Relaxed structures from a DFT study of Hf(NH2)(HI)I3 adsorbed on Hf/N-terminated HfN(100)

They can include metastable forms and reference structures, such as a clean host or a free molecule. Learned potentials proposed many of the starting structures, and made any amorphous part.

A slab (H3Hf41I4N41), relaxed in rev-vdW-DF2 with the first 40 atoms held:
89
Lattice="10.1277 0 0 0 10.1277 0 0 0 25" pbc="T T F"
N 0.01 0 6
Hf 5.074 0 6
N 3.048 1.013 6
Hf 8.112 1.013 6
Hf 1.023 2.026 6
N 6.087 2.026 6
Hf 4.061 3.038 6
N 9.125 3.038 6
N 2.035 4.051 6
Hf 7.099 4.051 6
Hf 0.01 5.064 6
N 5.074 5.064 6
Hf 3.048 6.077 6
N 8.112 6.077 6
N 1.023 7.089 6
Hf 6.087 7.089 6
N 4.061 8.102 6
Hf 9.125 8.102 6
Hf 2.035 9.115 6
N 7.099 9.115 6
Hf 0.01 0 8.265
N 5.074 0 8.265
Hf 3.048 1.013 8.265
N 8.112 1.013 8.265
N 1.023 2.026 8.265
Hf 6.087 2.026 8.265
N 4.061 3.038 8.265
Hf 9.125 3.038 8.265
Hf 2.035 4.051 8.265
N 7.099 4.051 8.265
N 0.01 5.064 8.265
Hf 5.074 5.064 8.265
N 3.048 6.077 8.265
Hf 8.112 6.077 8.265
Hf 1.023 7.089 8.265
N 6.087 7.089 8.265
Hf 4.061 8.102 8.265
N 9.125 8.102 8.265
N 2.035 9.115 8.265
Hf 7.099 9.115 8.265
Hf 8.08 1.004 10.522
Hf 1.037 2.013 10.513
Hf 4.066 3 10.522
Hf 7.093 4.039 10.507
Hf 0.013 5.064 10.522
Hf 3.059 6.087 10.507
Hf 6.079 7.122 10.521
Hf 9.112 8.114 10.511
Hf 2.069 9.128 10.523
N 0.011 0 10.57
N 3.042 1.012 10.559
N 6.084 2.024 10.575
N 9.125 3.031 10.563
N 2.046 4.049 10.558
N 5.075 5.061 10.573
N 8.106 6.078 10.565
N 1.024 7.099 10.561
N 4.065 8.103 10.574
N 7.097 9.118 10.576
Hf 5.073 0 10.676
Hf 9.133 3.051 12.699
Hf 2.021 4.059 12.691
Hf 5.077 5.058 12.705
Hf 8.128 6.076 12.702
Hf 1.026 7.078 12.699
Hf 0.001 10.125 12.703
N 8.15 1.026 12.786
N 1.004 2.03 12.804
Hf 6.108 2.045 12.835
N 4.045 3.065 12.79
N 7.117 4.083 12.76
N 3.043 6.04 12.761
N 6.103 7.05 12.785
Hf 4.054 8.069 12.835
N 9.164 8.088 12.764
N 2.003 9.108 12.793
N 5.064 0.001 12.906
Hf 3.031 1.021 12.876
N 0.012 5.066 12.857
Hf 7.123 9.102 12.851
Hf 5.064 0.011 15.088
N 3.094 0.998 15.122
H 2.346 0.457 15.57
H 3.083 1.931 15.552
I 6.231 2.607 15.743
I 3.718 7.662 15.746
I 7.619 8.878 15.766
I 4.809 0.411 18.31
H 4.097 9.172 18.877

A slab (H3Hf41I4N41), relaxed in rev-vdW-DF2 with the first 40 atoms held:
89
Lattice="10.1277 0 0 0 10.1277 0 0 0 25" pbc="T T F"
N 0.01 0 6
Hf 5.074 0 6
N 3.048 1.013 6
Hf 8.112 1.013 6
Hf 1.023 2.026 6
N 6.087 2.026 6
Hf 4.061 3.038 6
N 9.125 3.038 6
N 2.035 4.051 6
Hf 7.099 4.051 6
Hf 0.01 5.064 6
N 5.074 5.064 6
Hf 3.048 6.077 6
N 8.112 6.077 6
N 1.023 7.089 6
Hf 6.087 7.089 6
N 4.061 8.102 6
Hf 9.125 8.102 6
Hf 2.035 9.115 6
N 7.099 9.115 6
Hf 0.01 0 8.265
N 5.074 0 8.265
Hf 3.048 1.013 8.265
N 8.112 1.013 8.265
N 1.023 2.026 8.265
Hf 6.087 2.026 8.265
N 4.061 3.038 8.265
Hf 9.125 3.038 8.265
Hf 2.035 4.051 8.265
N 7.099 4.051 8.265
N 0.01 5.064 8.265
Hf 5.074 5.064 8.265
N 3.048 6.077 8.265
Hf 8.112 6.077 8.265
Hf 1.023 7.089 8.265
N 6.087 7.089 8.265
Hf 4.061 8.102 8.265
N 9.125 8.102 8.265
N 2.035 9.115 8.265
Hf 7.099 9.115 8.265
Hf 8.125 0.979 10.523
Hf 1.011 2.011 10.513
Hf 4.061 3.035 10.523
Hf 7.111 4.064 10.51
Hf 0.002 5.096 10.522
Hf 3.036 6.084 10.507
Hf 6.119 7.097 10.521
Hf 1.997 9.11 10.521
Hf 5.084 10.117 10.508
N 0.009 0.007 10.559
N 3.046 1.002 10.558
N 6.096 2.024 10.562
N 9.125 3.037 10.57
N 2.028 4.051 10.562
N 5.075 5.071 10.565
N 8.115 6.079 10.577
N 1.021 7.092 10.574
N 4.059 8.101 10.573
N 7.1 9.111 10.575
Hf 9.125 8.103 10.676
Hf 3.056 1.028 12.691
Hf 6.075 2.022 12.699
Hf 9.123 3.047 12.702
Hf 2.049 4.043 12.699
Hf 5.073 5.048 12.702
Hf 4.055 8.1 12.705
N 5.037 0.006 12.76
N 8.105 1.045 12.793
N 1.027 2.044 12.804
N 7.086 4.012 12.763
N 0.023 5.025 12.786
N 3.08 6.06 12.761
Hf 1.045 7.066 12.835
N 6.047 7.074 12.784
N 2.063 9.131 12.79
Hf 7.069 9.121 12.835
Hf 0.019 0.016 12.876
N 4.063 3.036 12.859
Hf 8.099 6.053 12.851
N 9.129 8.111 12.905
Hf 9.13 8.115 15.088
N 10.104 10.091 15.122
H 9.556 0.716 15.552
H 0.9 10.105 15.569
I 1.571 6.96 15.746
I 6.631 9.476 15.747
I 7.855 5.566 15.766
I 9.095 8.586 18.314
H 0.357 7.919 18.881

A slab (H3Hf41I4N41), relaxed in rev-vdW-DF2 with the first 40 atoms held:
89
Lattice="10.1277 0 0 0 10.1277 0 0 0 25" pbc="T T F"
N 0.01 0 6
Hf 5.074 0 6
N 3.048 1.013 6
Hf 8.112 1.013 6
Hf 1.023 2.026 6
N 6.087 2.026 6
Hf 4.061 3.038 6
N 9.125 3.038 6
N 2.035 4.051 6
Hf 7.099 4.051 6
Hf 0.01 5.064 6
N 5.074 5.064 6
Hf 3.048 6.077 6
N 8.112 6.077 6
N 1.023 7.089 6
Hf 6.087 7.089 6
N 4.061 8.102 6
Hf 9.125 8.102 6
Hf 2.035 9.115 6
N 7.099 9.115 6
Hf 0.01 0 8.265
N 5.074 0 8.265
Hf 3.048 1.013 8.265
N 8.112 1.013 8.265
N 1.023 2.026 8.265
Hf 6.087 2.026 8.265
N 4.061 3.038 8.265
Hf 9.125 3.038 8.265
Hf 2.035 4.051 8.265
N 7.099 4.051 8.265
N 0.01 5.064 8.265
Hf 5.074 5.064 8.265
N 3.048 6.077 8.265
Hf 8.112 6.077 8.265
Hf 1.023 7.089 8.265
N 6.087 7.089 8.265
Hf 4.061 8.102 8.265
N 9.125 8.102 8.265
N 2.035 9.115 8.265
Hf 7.099 9.115 8.265
Hf 5.112 0.005 10.521
Hf 0.99 2.018 10.521
Hf 4.073 3.032 10.507
Hf 7.108 4.019 10.522
Hf 10.126 5.051 10.511
Hf 3.049 6.08 10.522
Hf 6.099 7.104 10.513
Hf 9.112 8.136 10.523
Hf 2.025 9.126 10.507
N 0.009 0.004 10.574
N 3.051 1.014 10.573
N 6.088 2.023 10.575
N 9.122 3.036 10.577
N 2.034 4.045 10.565
N 5.082 5.063 10.563
N 8.112 6.078 10.57
N 1.013 7.09 10.561
N 4.064 8.113 10.558
N 7.1 9.108 10.559
Hf 8.113 1.012 10.676
Hf 3.054 1.016 12.705
Hf 2.036 4.067 12.702
Hf 5.06 5.072 12.699
Hf 8.114 6.068 12.703
Hf 1.035 7.093 12.699
Hf 4.053 8.087 12.691
N 1.063 2.042 12.784
Hf 6.066 2.047 12.835
N 4.029 3.056 12.76
N 7.086 4.09 12.786
N 0.024 5.103 12.764
N 6.082 7.071 12.804
N 9.132 8.07 12.793
N 2.072 9.109 12.761
Hf 0.043 10.121 12.835
N 5.047 10.112 12.79
N 8.11 1.003 12.905
Hf 9.138 3.062 12.851
N 3.046 6.079 12.858
Hf 7.091 9.098 12.876
Hf 8.102 1.003 15.087
N 7.118 9.159 15.122
H 7.665 8.411 15.563
H 6.189 9.144 15.558
I 5.506 2.167 15.746
I 0.451 9.787 15.747
I 9.361 3.559 15.766
I 7.701 0.745 18.314
H 9.064 0.033 18.889
